Relaxed structures from a DFT study of Mo on Se's site in free-standing monolayer 2H-MoSe2

They can include metastable forms and reference structures, such as a clean host or a free molecule. Learned potentials proposed many of the starting structures, and made any amorphous part.

A slab (Mo37Se71, charge -1, net moment 1 μB), relaxed in HSE06:
108
Lattice="19.6876 0 0 -9.8438 17.05 0 0 0 19" pbc="T T F"
Se 3.455 1.822 7.727
Se 16.235 1.823 7.729
Se 6.637 1.867 7.865
Se 9.844 1.873 7.882
Se 13.051 1.867 7.864
Se 0 2.01 7.945
Se -1.65 4.798 7.893
Se 1.648 4.795 7.895
Se 4.946 4.753 7.897
Se 8.216 4.752 7.898
Se 11.471 4.752 7.898
Se 14.742 4.753 7.897
Se 6.571 7.61 7.93
Se 9.844 7.615 7.928
Se 13.116 7.61 7.93
Se 8.21 10.459 7.948
Se 11.478 10.459 7.948
Se -3.274 13.229 7.932
Se 0 13.216 7.934
Se 3.275 13.229 7.932
Se -6.574 13.283 7.937
Se 6.574 13.283 7.937
Se -4.883 16.063 7.892
Se -1.622 16.058 7.897
Se 1.623 16.058 7.897
Se 4.885 16.063 7.892
Se -8.211 16.155 7.901
Se 8.211 16.154 7.901
Se -3.295 7.581 7.951
Se 0 7.559 7.969
Se 3.294 7.579 7.951
Se -4.931 10.43 7.952
Se -1.641 10.389 7.96
Se 1.642 10.389 7.96
Se 4.931 10.43 7.952
Se 9.844 13.315 7.951
Mo 1.937 2.822 9.421
Mo 17.753 2.827 9.42
Mo 3.339 0.024 9.511
Mo 16.351 0.024 9.511
Mo -0.001 0.104 9.533
Mo 5.006 2.814 9.499
Mo 8.23 2.835 9.535
Mo 11.458 2.835 9.535
Mo 14.683 2.814 9.499
Mo -3.244 17.032 9.535
Mo 0.001 17.029 9.546
Mo 3.246 17.033 9.535
Mo -0.002 5.68 9.623
Mo 3.306 5.663 9.568
Mo 6.582 5.693 9.554
Mo 9.844 5.699 9.555
Mo 13.105 5.694 9.554
Mo 16.381 5.665 9.568
Mo -1.644 8.501 9.614
Mo 1.643 8.5 9.615
Mo 4.934 8.532 9.596
Mo 14.753 8.533 9.596
Mo 8.208 8.552 9.586
Mo 11.479 8.552 9.586
Mo 0 11.34 9.604
Mo -6.569 11.396 9.598
Mo -3.28 11.355 9.6
Mo 3.281 11.354 9.6
Mo 6.569 11.395 9.598
Mo 9.844 11.411 9.599
Mo -4.907 14.199 9.572
Mo -1.633 14.185 9.574
Mo 1.634 14.185 9.574
Mo 4.908 14.199 9.572
Mo -8.196 14.275 9.579
Mo 8.196 14.275 9.579
Mo 0.002 2.607 10.819
Se 3.387 1.871 11.182
Se 6.606 1.88 11.181
Se 9.844 1.882 11.193
Se 13.083 1.88 11.181
Se 16.303 1.873 11.18
Se -1.66 4.663 11.245
Se 1.658 4.662 11.244
Se 4.966 4.696 11.182
Se 8.216 4.73 11.195
Se 11.472 4.73 11.195
Se 14.722 4.696 11.182
Se -3.305 7.546 11.241
Se 3.305 7.545 11.241
Se 6.579 7.574 11.228
Se 9.844 7.585 11.224
Se 13.108 7.574 11.228
Se -4.934 10.429 11.247
Se 4.934 10.428 11.247
Se 8.209 10.449 11.244
Se 11.478 10.449 11.244
Se 0 13.249 11.235
Se -6.569 13.311 11.235
Se -3.276 13.26 11.234
Se 3.277 13.26 11.235
Se 6.569 13.311 11.235
Se 9.844 13.339 11.23
Se -4.9 16.112 11.186
Se -1.63 16.093 11.206
Se 1.632 16.093 11.206
Se 4.902 16.113 11.186
Se -8.208 16.249 11.193
Se 8.208 16.249 11.194
Se 0 7.562 11.273
Se -1.646 10.402 11.256
Se 1.647 10.401 11.256

A slab (Mo37Se71, charge -1, net moment 1 μB), relaxed in HSE06:
108
Lattice="19.6876 0 0 -9.8438 17.05 0 0 0 19" pbc="T T F"
Se -0.005 1.897 7.724
Se 3.318 1.875 7.793
Se 16.368 1.88 7.793
Se -1.648 4.777 7.794
Se 1.642 4.768 7.803
Se -8.171 16.081 7.797
Se 8.178 16.086 7.803
Se 6.571 1.895 7.88
Se 9.843 1.895 7.897
Se 13.114 1.895 7.879
Se 4.923 4.739 7.876
Se 8.202 4.737 7.901
Se 11.479 4.737 7.899
Se 14.758 4.741 7.871
Se -3.288 7.587 7.881
Se 0.001 7.605 7.862
Se 3.286 7.582 7.888
Se 6.561 7.58 7.905
Se 9.841 7.58 7.909
Se 13.121 7.582 7.9
Se -4.923 10.42 7.899
Se -1.641 10.426 7.891
Se 1.644 10.425 7.894
Se 4.923 10.418 7.905
Se 8.201 10.419 7.905
Se 11.483 10.42 7.902
Se -6.56 13.253 7.882
Se -3.273 13.253 7.888
Se 0.003 13.259 7.895
Se 3.278 13.255 7.893
Se 6.561 13.255 7.886
Se 9.842 13.258 7.877
Se -4.89 16.083 7.853
Se -1.63 16.098 7.887
Se 1.635 16.099 7.889
Se 4.899 16.088 7.86
Mo 0.011 0.032 9.391
Mo -1.633 2.837 9.382
Mo 1.621 2.816 9.388
Mo 13.126 -0.001 9.527
Mo 16.403 0.003 9.471
Mo 4.906 2.835 9.505
Mo 8.199 2.839 9.545
Mo 11.487 2.84 9.544
Mo 14.778 2.839 9.502
Mo -3.273 5.674 9.504
Mo -0.006 5.685 9.473
Mo 3.266 5.668 9.511
Mo 6.555 5.679 9.545
Mo 13.128 5.681 9.54
Mo -4.919 8.524 9.545
Mo -1.64 8.525 9.529
Mo 1.639 8.524 9.533
Mo -6.563 11.372 9.546
Mo -3.279 11.366 9.545
Mo 0.001 11.365 9.545
Mo 3.281 11.367 9.549
Mo 9.843 11.375 9.545
Mo -8.206 14.226 9.507
Mo -4.917 14.208 9.526
Mo -1.638 14.207 9.541
Mo 1.642 14.208 9.544
Mo 4.922 14.21 9.531
Mo 8.208 14.228 9.51
Mo -6.548 17.041 9.466
Mo -3.278 17.046 9.525
Mo 0.002 17.048 9.543
Mo 9.842 5.682 9.554
Mo 4.917 8.521 9.551
Mo 8.2 8.526 9.557
Mo 11.484 8.527 9.554
Mo 6.563 11.373 9.551
Se 3.182 1.877 11.112
Se 16.506 1.893 11.111
Se -1.59 4.648 11.113
Se 1.572 4.634 11.116
Se -8.24 16.2 11.113
Se 8.256 16.213 11.114
Se 6.531 1.891 11.174
Se 9.844 1.892 11.193
Se 13.156 1.895 11.174
Se 4.892 4.716 11.17
Se 8.193 4.73 11.197
Se 11.492 4.732 11.195
Se 14.79 4.721 11.165
Se -0.003 7.549 11.16
Se 3.263 7.547 11.181
Se -3.268 7.551 11.176
Se 6.554 7.57 11.201
Se 9.843 7.577 11.204
Se 13.132 7.572 11.196
Se -4.921 10.421 11.195
Se -1.64 10.41 11.19
Se 1.639 10.41 11.193
Se 4.92 10.42 11.2
Se 8.204 10.431 11.201
Se 11.484 10.431 11.198
Se -6.576 13.29 11.175
Se -3.286 13.265 11.188
Se 0.001 13.261 11.193
Se 3.288 13.267 11.192
Se 6.58 13.293 11.18
Se 9.845 13.297 11.171
Se -4.939 16.112 11.156
Se -1.646 16.105 11.187
Se 1.649 16.106 11.189
Se 4.946 16.119 11.158
Mo 0.014 1.904 11.276

A slab (Mo37Se71, charge -2, net moment 2 μB), relaxed in r2SCAN+rVV10:
108
Lattice="19.822 0 0 -9.911 17.1663 0 0 0 19" pbc="T T F"
Se 3.481 1.822 7.717
Se 16.342 1.823 7.718
Se 6.685 1.874 7.865
Se 9.911 1.883 7.891
Se 13.138 1.874 7.866
Se 0 2.018 7.948
Se -1.657 4.825 7.884
Se 1.657 4.826 7.883
Se 4.967 4.778 7.905
Se 8.269 4.778 7.904
Se 11.554 4.778 7.904
Se 14.856 4.778 7.906
Se -3.312 7.641 7.946
Se 3.312 7.641 7.945
Se 6.612 7.655 7.934
Se 9.911 7.659 7.933
Se 13.21 7.655 7.935
Se -3.295 13.325 7.935
Se 0 13.316 7.938
Se 3.296 13.325 7.935
Se -6.615 13.369 7.937
Se 6.615 13.369 7.938
Se -4.916 16.171 7.897
Se -1.632 16.169 7.902
Se 1.633 16.169 7.902
Se 4.916 16.171 7.898
Se -8.263 16.257 7.899
Se 8.263 16.257 7.9
Se 0 7.643 7.953
Se -4.962 10.502 7.956
Se -1.653 10.476 7.959
Se 1.653 10.476 7.959
Se 4.963 10.502 7.956
Se 8.265 10.524 7.951
Se 11.558 10.524 7.951
Se 9.911 13.4 7.952
Mo 1.96 2.839 9.414
Mo 17.863 2.838 9.415
Mo 3.358 0.022 9.519
Mo 16.464 0.022 9.519
Mo 0 0.089 9.543
Mo 5.037 2.808 9.505
Mo 8.283 2.849 9.548
Mo 11.539 2.849 9.548
Mo 14.785 2.808 9.505
Mo -3.265 17.148 9.547
Mo 3.265 17.148 9.548
Mo 3.307 5.719 9.569
Mo 6.622 5.726 9.562
Mo 9.911 5.731 9.567
Mo 13.2 5.726 9.563
Mo 16.516 5.719 9.57
Mo 0 5.761 9.607
Mo -1.654 8.576 9.617
Mo 1.655 8.576 9.617
Mo 4.962 8.589 9.603
Mo 8.263 8.604 9.596
Mo 11.56 8.604 9.596
Mo 14.86 8.589 9.604
Mo -3.301 11.441 9.609
Mo 0 11.43 9.613
Mo 3.302 11.441 9.61
Mo -6.613 11.471 9.607
Mo 6.613 11.471 9.607
Mo 9.911 11.484 9.607
Mo -4.94 14.293 9.583
Mo -1.644 14.286 9.586
Mo 1.645 14.286 9.587
Mo 4.941 14.293 9.583
Mo -8.248 14.366 9.584
Mo 8.249 14.366 9.584
Mo 0 17.144 9.56
Mo 0.001 2.597 10.823
Se 3.394 1.882 11.197
Se 6.647 1.888 11.203
Se 9.911 1.893 11.213
Se 13.176 1.888 11.203
Se 16.428 1.882 11.198
Se -1.649 4.683 11.24
Se 1.65 4.683 11.239
Se 4.978 4.723 11.184
Se 14.844 4.724 11.185
Se 8.265 4.758 11.213
Se 11.557 4.759 11.213
Se 6.617 7.619 11.242
Se 9.911 7.631 11.24
Se 13.205 7.62 11.242
Se 9.911 13.428 11.242
Se -4.937 16.221 11.201
Se -1.642 16.203 11.227
Se 1.643 16.203 11.227
Se 4.938 16.221 11.202
Se -8.269 16.354 11.208
Se 8.269 16.354 11.209
Se -3.316 7.602 11.255
Se 0 7.631 11.283
Se 3.317 7.602 11.255
Se -4.965 10.498 11.261
Se -1.657 10.482 11.271
Se 1.657 10.482 11.271
Se 4.965 10.498 11.261
Se 8.265 10.515 11.259
Se 11.557 10.515 11.259
Se 0 13.344 11.255
Se -6.614 13.398 11.251
Se -3.299 13.354 11.254
Se 3.3 13.353 11.254
Se 6.615 13.398 11.251

A slab (Mo37Se71, charge -2, net moment 4 μB), relaxed in r2SCAN+rVV10:
108
Lattice="19.822 0 0 -9.911 17.1663 0 0 0 19" pbc="T T F"
Se 0.001 1.906 7.714
Se 3.341 1.893 7.773
Se 16.484 1.893 7.776
Se -1.653 4.806 7.778
Se 1.654 4.808 7.778
Se 0 7.66 7.846
Se -8.224 16.189 7.777
Se -4.928 16.197 7.844
Se 4.929 16.197 7.846
Se 8.223 16.19 7.778
Se 6.618 1.907 7.868
Se 9.912 1.909 7.89
Se 13.206 1.908 7.87
Se 4.96 4.769 7.862
Se 8.262 4.769 7.891
Se 11.561 4.769 7.892
Se 14.864 4.769 7.865
Se -3.309 7.635 7.871
Se 3.31 7.636 7.869
Se 6.609 7.631 7.891
Se 9.912 7.63 7.899
Se 13.214 7.632 7.892
Se -4.955 10.488 7.891
Se -1.654 10.498 7.881
Se 1.654 10.498 7.881
Se 4.956 10.489 7.891
Se 8.26 10.491 7.892
Se 11.563 10.491 7.892
Se -6.601 13.343 7.869
Se -3.298 13.346 7.879
Se 0.001 13.35 7.886
Se 3.298 13.347 7.88
Se 6.602 13.344 7.869
Se 9.911 13.348 7.859
Se -1.642 16.21 7.88
Se 1.644 16.21 7.881
Mo 0.001 0.012 9.369
Mo -1.639 2.852 9.372
Mo 1.643 2.852 9.369
Mo 3.307 0.006 9.458
Mo 6.606 -0.001 9.52
Mo 9.911 0.002 9.541
Mo 13.218 -0.001 9.522
Mo 16.513 0.007 9.46
Mo 4.937 2.849 9.494
Mo 14.888 2.848 9.497
Mo 8.255 2.858 9.541
Mo 11.569 2.858 9.542
Mo -3.282 5.708 9.498
Mo -0.001 5.727 9.461
Mo 3.286 5.708 9.496
Mo 6.601 5.718 9.536
Mo 13.221 5.719 9.537
Mo -4.95 8.578 9.542
Mo -1.649 8.58 9.522
Mo 1.651 8.58 9.522
Mo 4.951 8.578 9.541
Mo -3.303 11.447 9.541
Mo 0.001 11.442 9.539
Mo 3.302 11.447 9.541
Mo -6.606 11.451 9.541
Mo 6.608 11.452 9.541
Mo 9.911 11.459 9.536
Mo -8.261 14.323 9.495
Mo -4.954 14.307 9.521
Mo -1.652 14.304 9.538
Mo 1.653 14.304 9.538
Mo 4.955 14.307 9.522
Mo 8.262 14.323 9.496
Mo 9.912 5.72 9.55
Mo 8.258 8.585 9.55
Mo 11.565 8.585 9.551
Se 3.192 1.902 11.11
Se 16.632 1.902 11.112
Se -1.588 4.675 11.11
Se 1.589 4.675 11.107
Se -8.307 16.315 11.108
Se 8.308 16.316 11.108
Se 6.572 1.906 11.175
Se 9.912 1.906 11.196
Se 13.25 1.906 11.177
Se 4.924 4.746 11.161
Se 14.9 4.747 11.163
Se 8.249 4.764 11.197
Se 11.573 4.764 11.198
Se -3.285 7.598 11.176
Se 0.001 7.599 11.157
Se 3.287 7.598 11.175
Se 6.598 7.622 11.197
Se 9.911 7.63 11.204
Se 13.225 7.623 11.198
Se -4.954 10.49 11.195
Se -1.651 10.481 11.189
Se 1.651 10.48 11.189
Se 4.955 10.49 11.195
Se 8.262 10.505 11.196
Se 11.561 10.505 11.197
Se -6.623 13.384 11.174
Se -3.312 13.358 11.189
Se 0.001 13.35 11.193
Se 3.312 13.358 11.19
Se 6.624 13.383 11.175
Se 9.912 13.392 11.165
Se -4.981 16.228 11.154
Se -1.66 16.217 11.188
Se 1.66 16.217 11.189
Se 4.982 16.227 11.156
Mo 0.006 1.895 11.286

A slab (Mo37Se71, charge -2), relaxed in r2SCAN+rVV10:
108
Lattice="19.822 0 0 -9.911 17.1663 0 0 0 19" pbc="T T F"
Se 3.484 1.829 7.693
Se 16.339 1.83 7.694
Se 6.682 1.88 7.848
Se 13.141 1.88 7.848
Se 9.911 1.885 7.87
Se 0 2.014 7.897
Se -1.65 4.835 7.874
Se 1.65 4.834 7.875
Se 4.975 4.788 7.878
Se 8.272 4.782 7.885
Se 11.551 4.782 7.885
Se 14.848 4.788 7.878
Se -3.31 7.633 7.937
Se 3.31 7.633 7.937
Se 6.613 7.659 7.919
Se 9.911 7.665 7.916
Se 13.209 7.659 7.919
Se -4.96 10.5 7.941
Se 4.961 10.5 7.941
Se 8.265 10.528 7.937
Se 11.558 10.528 7.937
Se -3.294 13.32 7.921
Se 0 13.31 7.924
Se 3.294 13.32 7.921
Se -6.615 13.371 7.922
Se 6.616 13.371 7.922
Se 9.911 13.403 7.936
Se -4.916 16.173 7.876
Se -1.632 16.168 7.884
Se 1.633 16.168 7.884
Se 4.917 16.173 7.876
Se -8.266 16.259 7.876
Se 8.267 16.258 7.876
Se 0 7.61 7.969
Se -1.649 10.463 7.951
Se 1.65 10.463 7.951
Mo 1.946 2.847 9.391
Mo 17.877 2.849 9.391
Mo 3.354 0.025 9.493
Mo 16.469 0.025 9.494
Mo 0 0.102 9.513
Mo 5.037 2.833 9.484
Mo 14.786 2.833 9.484
Mo 8.286 2.853 9.528
Mo 11.537 2.853 9.528
Mo 6.625 5.728 9.545
Mo 9.911 5.736 9.55
Mo 13.197 5.728 9.546
Mo -3.266 17.15 9.526
Mo 0 17.145 9.541
Mo 3.267 17.15 9.527
Mo 0 5.709 9.644
Mo 3.318 5.699 9.55
Mo 16.505 5.7 9.551
Mo -1.656 8.564 9.613
Mo 1.657 8.564 9.613
Mo 4.964 8.589 9.59
Mo 8.264 8.607 9.581
Mo 11.559 8.608 9.581
Mo 14.858 8.589 9.59
Mo -3.3 11.435 9.597
Mo 0 11.426 9.603
Mo 3.301 11.434 9.597
Mo -6.611 11.472 9.593
Mo 6.611 11.472 9.593
Mo 9.911 11.488 9.593
Mo -4.94 14.297 9.565
Mo -1.644 14.285 9.571
Mo 1.645 14.285 9.571
Mo 4.94 14.297 9.565
Mo -8.25 14.372 9.568
Mo 8.25 14.372 9.568
Mo 0.002 2.703 10.727
Se 3.393 1.892 11.164
Se 6.643 1.894 11.178
Se 9.911 1.895 11.194
Se 13.18 1.894 11.178
Se 16.43 1.893 11.164
Se 4.987 4.727 11.179
Se 14.836 4.727 11.179
Se 8.268 4.76 11.196
Se 11.554 4.76 11.196
Se -3.323 7.587 11.243
Se 3.323 7.587 11.242
Se 6.62 7.621 11.227
Se 9.911 7.635 11.227
Se 13.202 7.621 11.227
Se -4.965 10.497 11.249
Se 4.965 10.496 11.249
Se 8.265 10.519 11.245
Se 11.557 10.519 11.245
Se 0 13.345 11.242
Se -6.614 13.403 11.234
Se -3.3 13.354 11.237
Se 3.301 13.354 11.237
Se 6.614 13.403 11.234
Se 9.911 13.433 11.227
Se -4.941 16.228 11.18
Se -1.643 16.205 11.208
Se 1.644 16.205 11.208
Se 4.942 16.228 11.18
Se -8.271 16.367 11.184
Se 8.272 16.366 11.185
Se -1.643 4.69 11.306
Se 1.643 4.689 11.307
Se 0 7.626 11.277
Se -1.657 10.476 11.263
Se 1.658 10.476 11.263

A slab (Mo37Se71, charge -2, net moment 2 μB), relaxed in HSE06:
108
Lattice="19.6876 0 0 -9.8438 17.05 0 0 0 19" pbc="T T F"
Se -0.001 1.895 7.694
Se 3.316 1.88 7.744
Se 16.371 1.88 7.746
Se -1.645 4.773 7.747
Se 1.644 4.774 7.747
Se -8.172 16.081 7.749
Se 8.172 16.081 7.748
Se 6.57 1.895 7.835
Se 13.118 1.894 7.835
Se 4.924 4.737 7.829
Se 14.763 4.736 7.829
Se -3.287 7.584 7.833
Se 0 7.604 7.814
Se 3.287 7.584 7.834
Se -1.641 10.426 7.845
Se 1.643 10.426 7.845
Se -6.558 13.253 7.835
Se -3.276 13.256 7.845
Se 3.277 13.256 7.845
Se 6.559 13.254 7.835
Se 9.845 13.257 7.826
Se -4.898 16.088 7.813
Se -1.632 16.101 7.845
Se 1.633 16.101 7.845
Se 4.899 16.088 7.813
Se 9.844 1.896 7.854
Se 8.206 4.736 7.855
Se 11.482 4.736 7.855
Se 6.564 7.579 7.856
Se 9.844 7.577 7.863
Se 13.125 7.578 7.856
Se -4.922 10.417 7.854
Se 4.923 10.417 7.854
Se 8.204 10.419 7.856
Se 11.485 10.419 7.856
Se 0 13.259 7.85
Mo 0 0.012 9.334
Mo -1.634 2.835 9.336
Mo 1.634 2.836 9.335
Mo 3.284 0.004 9.419
Mo 16.406 0.003 9.42
Mo 0 5.682 9.421
Mo 9.844 0 9.497
Mo 4.902 2.832 9.456
Mo 8.197 2.84 9.497
Mo 11.49 2.84 9.498
Mo 14.785 2.832 9.456
Mo -3.265 5.673 9.456
Mo 3.263 5.672 9.456
Mo 6.557 5.678 9.493
Mo 9.844 5.68 9.506
Mo 13.131 5.677 9.494
Mo -4.916 8.519 9.497
Mo -1.642 8.522 9.479
Mo 1.642 8.523 9.479
Mo 4.917 8.52 9.497
Mo 8.202 8.526 9.506
Mo 11.486 8.526 9.506
Mo -6.561 11.373 9.498
Mo -3.28 11.367 9.497
Mo 0.001 11.364 9.495
Mo 3.281 11.367 9.497
Mo 6.563 11.373 9.497
Mo 9.844 11.378 9.494
Mo -8.207 14.225 9.456
Mo -4.922 14.21 9.479
Mo -1.641 14.208 9.495
Mo 1.642 14.208 9.495
Mo 4.923 14.21 9.479
Mo 8.208 14.226 9.455
Mo -3.284 17.048 9.479
Mo 3.284 17.047 9.479
Se 3.18 1.888 11.064
Se 6.528 1.894 11.125
Se 9.843 1.893 11.143
Se 13.159 1.893 11.125
Se 16.509 1.887 11.065
Se -1.584 4.65 11.063
Se 1.583 4.65 11.063
Se 4.891 4.717 11.113
Se 8.194 4.732 11.146
Se 11.494 4.732 11.146
Se 14.796 4.717 11.114
Se -3.265 7.549 11.127
Se 0 7.548 11.105
Se 3.266 7.549 11.126
Se 6.554 7.571 11.145
Se 13.135 7.57 11.145
Se -4.92 10.417 11.144
Se -1.638 10.409 11.138
Se 1.64 10.41 11.138
Se 4.921 10.418 11.143
Se 8.206 10.432 11.145
Se 11.483 10.432 11.145
Se -6.578 13.29 11.125
Se -3.289 13.267 11.138
Se 0 13.259 11.141
Se 3.291 13.267 11.138
Se 6.579 13.291 11.124
Se 9.844 13.296 11.116
Se -4.948 16.117 11.105
Se -1.648 16.107 11.138
Se 1.649 16.107 11.138
Se 4.948 16.116 11.106
Se -8.247 16.197 11.06
Se 8.249 16.196 11.06
Se 9.844 7.577 11.152
Mo 0.002 1.894 11.306

A slab (Mo37Se71, charge +2), relaxed in HSE06:
108
Lattice="19.6876 0 0 -9.8438 17.05 0 0 0 19" pbc="T T F"
Se 0.008 1.89 7.703
Se 3.349 1.86 7.846
Se 1.629 4.827 7.819
Se -8.139 16.062 7.845
Se 8.12 16.067 7.819
Se 16.438 1.915 7.938
Se -1.643 4.698 7.938
Se 4.938 4.74 7.934
Se -0.018 7.613 7.934
Se 3.288 7.593 7.944
Se 6.552 13.248 7.944
Se 9.848 13.245 7.934
Se 4.883 16.101 7.935
Se 6.573 1.909 7.974
Se 9.852 1.905 7.99
Se 13.139 1.91 7.981
Se 8.218 4.737 7.979
Se 11.495 4.737 7.992
Se 14.769 4.734 7.977
Se -3.288 7.558 7.981
Se 6.572 7.579 7.966
Se 9.854 7.572 7.983
Se 13.129 7.568 7.992
Se -4.926 10.407 7.99
Se -1.657 10.426 7.977
Se 1.632 10.433 7.96
Se 4.921 10.42 7.961
Se 8.207 10.41 7.965
Se 11.491 10.406 7.979
Se -6.57 13.245 7.973
Se -3.289 13.258 7.984
Se -0.013 13.269 7.978
Se 3.266 13.262 7.96
Se -4.896 16.088 7.959
Se -1.642 16.111 7.985
Se 1.626 16.113 7.977
Mo 19.681 0.004 9.37
Mo 1.634 2.845 9.37
Mo 16.406 0.008 9.544
Mo -0.007 5.68 9.544
Mo 3.272 0.006 9.564
Mo 6.546 0.011 9.626
Mo 9.839 0.01 9.638
Mo 13.128 0.006 9.617
Mo -1.478 2.747 9.555
Mo 8.201 2.85 9.636
Mo 11.499 2.846 9.643
Mo 14.809 2.845 9.619
Mo 4.883 2.854 9.583
Mo 16.425 5.643 9.619
Mo 3.27 5.66 9.559
Mo 6.558 5.682 9.615
Mo 9.848 5.684 9.641
Mo 13.138 5.676 9.645
Mo -1.644 8.519 9.617
Mo 1.635 8.522 9.595
Mo 4.922 8.522 9.61
Mo 8.207 8.523 9.625
Mo 11.486 8.521 9.641
Mo 14.77 8.511 9.642
Mo -3.292 11.366 9.638
Mo -0.007 11.368 9.623
Mo 3.28 11.367 9.613
Mo 6.565 11.368 9.61
Mo 9.843 11.371 9.614
Mo 13.117 11.364 9.636
Mo -4.94 14.217 9.626
Mo -1.653 14.215 9.635
Mo 1.635 14.214 9.623
Mo 4.921 14.214 9.595
Mo 8.217 14.23 9.559
Mo 11.454 14.236 9.583
Mo 0.556 1.573 11.172
Se 3.18 1.884 11.245
Se 16.525 1.868 11.224
Se -1.558 4.646 11.224
Se 1.578 4.65 11.155
Se 4.892 4.743 11.241
Se 3.267 7.546 11.235
Se 0.004 7.552 11.235
Se 6.582 13.289 11.236
Se 9.823 13.284 11.241
Se 4.946 16.112 11.236
Se -8.244 16.195 11.244
Se 8.246 16.2 11.156
Se 6.524 1.917 11.263
Se 9.847 1.902 11.291
Se 13.164 1.894 11.277
Se 8.194 4.744 11.285
Se 11.493 4.735 11.297
Se 14.796 4.718 11.287
Se -3.261 7.544 11.276
Se 6.556 7.577 11.269
Se 9.841 7.579 11.29
Se 13.13 7.571 11.297
Se -4.927 10.413 11.291
Se -1.642 10.411 11.277
Se 1.641 10.41 11.262
Se 4.922 10.419 11.262
Se 8.2 10.426 11.269
Se 11.473 10.424 11.284
Se -6.601 13.283 11.263
Se -3.298 13.267 11.284
Se -0.003 13.263 11.278
Se 3.29 13.265 11.262
Se -4.948 16.118 11.26
Se -1.654 16.114 11.284
Se 1.647 16.108 11.278

A slab (Mo37Se71, charge +1, net moment 1 μB), relaxed in HSE06:
108
Lattice="19.6876 0 0 -9.8438 17.05 0 0 0 19" pbc="T T F"
Se -0.001 1.893 7.707
Se 3.342 1.868 7.834
Se 1.622 4.798 7.848
Se -8.152 16.062 7.835
Se 8.14 16.085 7.848
Se 16.419 1.913 7.922
Se -1.653 4.714 7.921
Se 4.923 4.741 7.947
Se -0.016 7.604 7.942
Se 9.838 13.255 7.948
Se -4.885 16.08 7.925
Se 4.891 16.103 7.943
Se 6.567 1.912 7.963
Se 9.846 1.906 7.984
Se 13.13 1.909 7.976
Se 8.203 4.742 7.983
Se 11.481 4.742 7.989
Se 14.755 4.741 7.968
Se -3.293 7.566 7.974
Se 3.28 7.583 7.961
Se 6.56 7.581 7.981
Se 9.84 7.579 7.99
Se 13.117 7.576 7.989
Se -4.932 10.411 7.984
Se -1.653 10.423 7.973
Se 1.636 10.426 7.97
Se 4.92 10.42 7.98
Se 8.198 10.418 7.982
Se 11.478 10.414 7.983
Se -6.577 13.248 7.964
Se -3.283 13.251 7.968
Se -0.005 13.263 7.974
Se 3.273 13.261 7.971
Se 6.557 13.258 7.963
Se -1.633 16.107 7.968
Se 1.632 16.11 7.973
Mo 0.028 0.045 9.381
Mo 1.616 2.793 9.379
Mo -1.516 2.768 9.532
Mo -6.562 17.048 9.522
Mo 6.553 0.006 9.603
Mo 9.84 0.007 9.628
Mo 13.126 0.008 9.616
Mo 16.404 0.024 9.551
Mo 4.877 2.844 9.58
Mo 8.194 2.848 9.63
Mo 11.49 2.848 9.636
Mo 14.797 2.852 9.609
Mo -0.023 5.673 9.55
Mo 3.257 5.653 9.577
Mo 6.548 5.68 9.625
Mo 9.837 5.686 9.642
Mo 13.126 5.681 9.637
Mo 16.412 5.65 9.608
Mo -1.648 8.519 9.615
Mo 1.63 8.518 9.607
Mo 4.912 8.52 9.627
Mo 8.197 8.527 9.638
Mo 11.478 8.527 9.642
Mo 14.763 8.516 9.635
Mo -3.291 11.365 9.627
Mo -0.008 11.366 9.623
Mo 3.277 11.368 9.625
Mo 6.561 11.376 9.628
Mo 9.839 11.379 9.626
Mo 13.114 11.37 9.63
Mo -4.933 14.212 9.603
Mo -1.65 14.212 9.621
Mo 1.636 14.214 9.624
Mo 4.923 14.22 9.608
Mo 8.217 14.242 9.578
Mo 11.458 14.244 9.581
Se 3.153 1.858 11.215
Se 16.515 1.891 11.217
Se -1.584 4.644 11.217
Se 1.553 4.616 11.161
Se 4.881 4.724 11.247
Se -0.008 7.545 11.24
Se 9.833 13.299 11.249
Se -4.948 16.117 11.227
Se 4.946 16.124 11.24
Se -8.236 16.231 11.216
Se 8.263 16.236 11.162
Mo 0.449 1.635 11.291
Se 6.517 1.903 11.251
Se 9.84 1.899 11.281
Se 13.158 1.9 11.269
Se 8.186 4.737 11.285
Se 11.485 4.736 11.291
Se 14.784 4.725 11.276
Se -3.27 7.546 11.268
Se 3.255 7.538 11.251
Se 6.548 7.573 11.281
Se 9.836 7.581 11.293
Se 13.124 7.575 11.29
Se -4.929 10.419 11.281
Se -1.647 10.411 11.273
Se 1.634 10.409 11.269
Se 4.916 10.421 11.277
Se 8.198 10.431 11.282
Se 11.475 10.431 11.285
Se -6.593 13.294 11.251
Se -3.298 13.269 11.268
Se -0.007 13.264 11.272
Se 3.285 13.27 11.269
Se 6.583 13.301 11.252
Se -1.657 16.112 11.268
Se 1.643 16.11 11.273
